Relaxed surfaces of Pt4GaAg4 (R-3m)

Miller indices refer to the conventional cell with roughly a = 5.6 Å, c = 32.5 Å. A slab's termination, or an adsorbate's site, needn't be the most stable one. Unless it was free, the lattice is the bulk crystal's, which may come from another functional.

A (0001) slab (8 Ag, 2 Ga and 8 Pt atoms), relaxed in RPBE with the first 10 atoms held:
18
Lattice="5.7368 0 0 -2.8684 4.9682 0 0 0 23.2079" pbc="T T F"
Ag 0 0 5.874
Pt 2.868 0.002 5.978
Pt 1.436 2.483 5.978
Pt 4.301 2.483 5.978
Ga 2.868 1.656 7.907
Ga 0 3.312 7.898
Ag 0 0 9.667
Pt -1.429 2.487 9.88
Pt 1.429 2.487 9.88
Pt 0 4.963 9.88
Pt 0 3.312 12.211
Ag 1.428 0.824 12.266
Ag 4.309 0.824 12.266
Ag 2.868 3.319 12.266
Pt 0 0 14.588
Ag -1.426 2.489 14.715
Ag 1.426 2.489 14.715
Ag 0 4.959 14.715

A (0001) slab with O added as an adsorbate (8 Ag, 2 Ga, 1 O and 8 Pt atoms), relaxed in RPBE with the first 12 atoms held:
19
Lattice="5.7368 0 0 -2.8684 4.9682 0 0 0 23.2079" pbc="T T F"
Ag -1.425 2.489 5.98
Ag 1.425 2.489 5.98
Ag 0 4.958 5.98
Pt 0 0 6.092
Ag 1.416 0.817 8.419
Ag 4.321 0.817 8.419
Ag 2.868 3.334 8.419
Pt 0 3.312 8.498
Pt -1.429 2.487 10.828
Pt 1.429 2.487 10.828
Pt 0 4.963 10.828
Ag 0 0 11.041
Ga 2.868 1.656 12.748
Ga 0 3.312 12.797
Ag 0 0 14.703
Pt 2.868 0.084 14.802
Pt 1.507 2.442 14.802
Pt 4.23 2.442 14.802
O 0 3.312 15.894

A (0001) slab with O added as an adsorbate (8 Ag, 2 Ga, 1 O and 8 Pt atoms), relaxed in RPBE with the first 10 atoms held:
19
Lattice="5.7368 0 0 -2.8684 4.9682 0 0 0 23.2079" pbc="T T F"
Ag 0 0 5.874
Pt 2.868 0.002 5.978
Pt 1.436 2.483 5.978
Pt 4.301 2.483 5.978
Ga 2.868 1.656 7.907
Ga 0 3.312 7.898
Ag 0 0 9.667
Pt -1.429 2.487 9.88
Pt 1.429 2.487 9.88
Pt 0 4.963 9.88
Pt 0 3.297 12.189
Ag 1.414 0.813 12.262
Ag 4.323 0.813 12.262
Ag 2.868 3.299 12.313
Ag 0 4.95 14.62
Pt 2.868 4.902 14.695
Ag 1.464 2.529 14.754
Ag 4.273 2.529 14.754
O 0 1.365 15.993

A (0001) slab with O added as an adsorbate (8 Ag, 2 Ga, 1 O and 8 Pt atoms), relaxed in RPBE with the first 10 atoms held:
19
Lattice="5.7368 0 0 -2.8684 4.9682 0 0 0 23.2079" pbc="T T F"
Ag 0 0 5.874
Pt 2.868 0.002 5.978
Pt 1.436 2.483 5.978
Pt 4.301 2.483 5.978
Ga 2.868 1.656 7.907
Ga 0 3.312 7.898
Ag 0 0 9.667
Pt -1.429 2.487 9.88
Pt 1.429 2.487 9.88
Pt 0 4.963 9.88
Pt 0 3.318 12.206
Ag 1.419 0.84 12.267
Ag 4.318 0.84 12.267
Ag 2.868 3.34 12.267
Ag 0 4.951 14.648
Pt 0 0.072 14.697
Ag -1.392 2.456 14.733
Ag 1.392 2.456 14.733
O 2.868 3.605 15.991

A (0001) slab with OH added as an adsorbate (8 Ag, 2 Ga, 1 H, 1 O and 8 Pt atoms), relaxed in RPBE with the first 10 atoms held:
20
Lattice="5.7368 0 0 -2.8684 4.9682 0 0 0 23.2079" pbc="T T F"
Ag 0 0 5.874
Pt 2.868 0.002 5.978
Pt 1.436 2.483 5.978
Pt 4.301 2.483 5.978
Ga 2.868 1.656 7.907
Ga 0 3.312 7.898
Ag 0 0 9.667
Pt -1.429 2.487 9.88
Pt 1.429 2.487 9.88
Pt 0 4.963 9.88
Pt -0.005 3.304 12.177
Ag 1.407 0.814 12.258
Ag 4.317 0.818 12.279
Ag 2.879 3.338 12.318
Ag -0.062 4.911 14.62
Ag 1.392 2.471 14.651
Pt 2.816 4.935 14.728
Ag 4.264 2.467 14.754
O -0.36 0.855 16.578
H 4.704 0.328 17.045

A (0001) slab with OH added as an adsorbate (8 Ag, 2 Ga, 1 H, 1 O and 8 Pt atoms), relaxed in RPBE with the first 10 atoms held:
20
Lattice="5.7368 0 0 -2.8684 4.9682 0 0 0 23.2079" pbc="T T F"
Ag 0 0 5.874
Pt 2.868 0.002 5.978
Pt 1.436 2.483 5.978
Pt 4.301 2.483 5.978
Ga 2.868 1.656 7.907
Ga 0 3.312 7.898
Ag 0 0 9.667
Pt -1.429 2.487 9.88
Pt 1.429 2.487 9.88
Pt 0 4.963 9.88
Pt -0.004 3.312 12.178
Ag 1.41 0.817 12.276
Ag 4.325 0.815 12.291
Ag 2.866 3.343 12.292
Ag 1.394 2.481 14.666
Ag 4.287 2.478 14.687
Ag -0.026 4.938 14.666
Pt 2.832 4.95 14.751
O 0.207 0.138 16.759
H 2.324 4.656 17.185

A (0001) slab with OH added as an adsorbate (8 Ag, 2 Ga, 1 H, 1 O and 8 Pt atoms), relaxed in RPBE with the first 10 atoms held:
20
Lattice="5.7368 0 0 -2.8684 4.9682 0 0 0 23.2079" pbc="T T F"
Ag 0 0 5.874
Pt 2.868 0.002 5.978
Pt 1.436 2.483 5.978
Pt 4.301 2.483 5.978
Ga 2.868 1.656 7.907
Ga 0 3.312 7.898
Ag 0 0 9.667
Pt -1.429 2.487 9.88
Pt 1.429 2.487 9.88
Pt 0 4.963 9.88
Pt 0 3.312 12.178
Ag 1.412 0.816 12.288
Ag 4.325 0.816 12.288
Ag 2.868 3.345 12.281
Ag 2.868 0 14.682
Ag -1.424 2.513 14.667
Ag 1.424 2.513 14.667
Pt 0 0.016 14.75
O 0 0.258 16.765
H 2.868 4.342 17.173

A (0001) slab with OH added as an adsorbate (8 Ag, 2 Ga, 1 H, 1 O and 8 Pt atoms), relaxed in RPBE with the first 10 atoms held:
20
Lattice="5.7368 0 0 -2.8684 4.9682 0 0 0 23.2079" pbc="T T F"
Ag 0 0 5.874
Pt 2.868 0.002 5.978
Pt 1.436 2.483 5.978
Pt 4.301 2.483 5.978
Ga 2.868 1.656 7.907
Ga 0 3.312 7.898
Ag 0 0 9.667
Pt -1.429 2.487 9.88
Pt 1.429 2.487 9.88
Pt 0 4.963 9.88
Pt 0 3.312 12.183
Ag 1.409 0.813 12.283
Ag 4.328 0.813 12.283
Ag 2.868 3.342 12.283
Pt 0 0 14.704
Ag -1.419 2.493 14.667
Ag 1.419 2.493 14.667
Ag 0 4.951 14.667
O 0 0 16.732
H 0 0 17.696
